Relaxed structures: GeI2 on MgAl2S4

In the stack, the two sheets are strained by up to about 3% to share a cell.

The stack (Al8Ge3I6Mg4S16), relaxed in r2SCAN+rVV10:
37
Lattice="7.3385 0 0 -3.6693 6.3553 0 0 0 30.142" pbc="T T F"
S 0 0 6.998
S 3.669 0 6.998
S -1.835 3.178 6.998
S 1.835 3.178 6.998
Al 0 2.118 7.957
Al 3.669 2.118 7.957
Al -1.835 5.296 7.957
Al 1.835 5.296 7.957
S 0 2.118 10.11
S 3.669 2.118 10.11
S -1.835 5.296 10.11
S 1.835 5.296 10.11
Mg 0 0 11.499
Mg 3.669 0 11.499
Mg -1.834 3.178 11.499
Mg 1.835 3.178 11.499
S 1.834 1.059 12.881
S 5.504 1.059 12.881
S 0 4.237 12.88
S 3.67 4.237 12.881
Al 1.834 1.059 15.033
Al 5.504 1.059 15.034
Al 0 4.237 15.032
Al 3.67 4.238 15.033
S 0.001 0 15.998
S 3.666 0 15.993
S 1.836 3.182 15.986
S 5.505 3.173 15.99
I 5.206 0.171 19.645
I -2.138 4.412 19.647
I 1.531 2.282 19.652
Ge 0.31 0.17 21.392
Ge 3.98 2.289 21.396
Ge 0.31 4.406 21.396
I 2.758 0.17 23.14
I -0.914 2.29 23.14
I 2.755 4.405 23.141
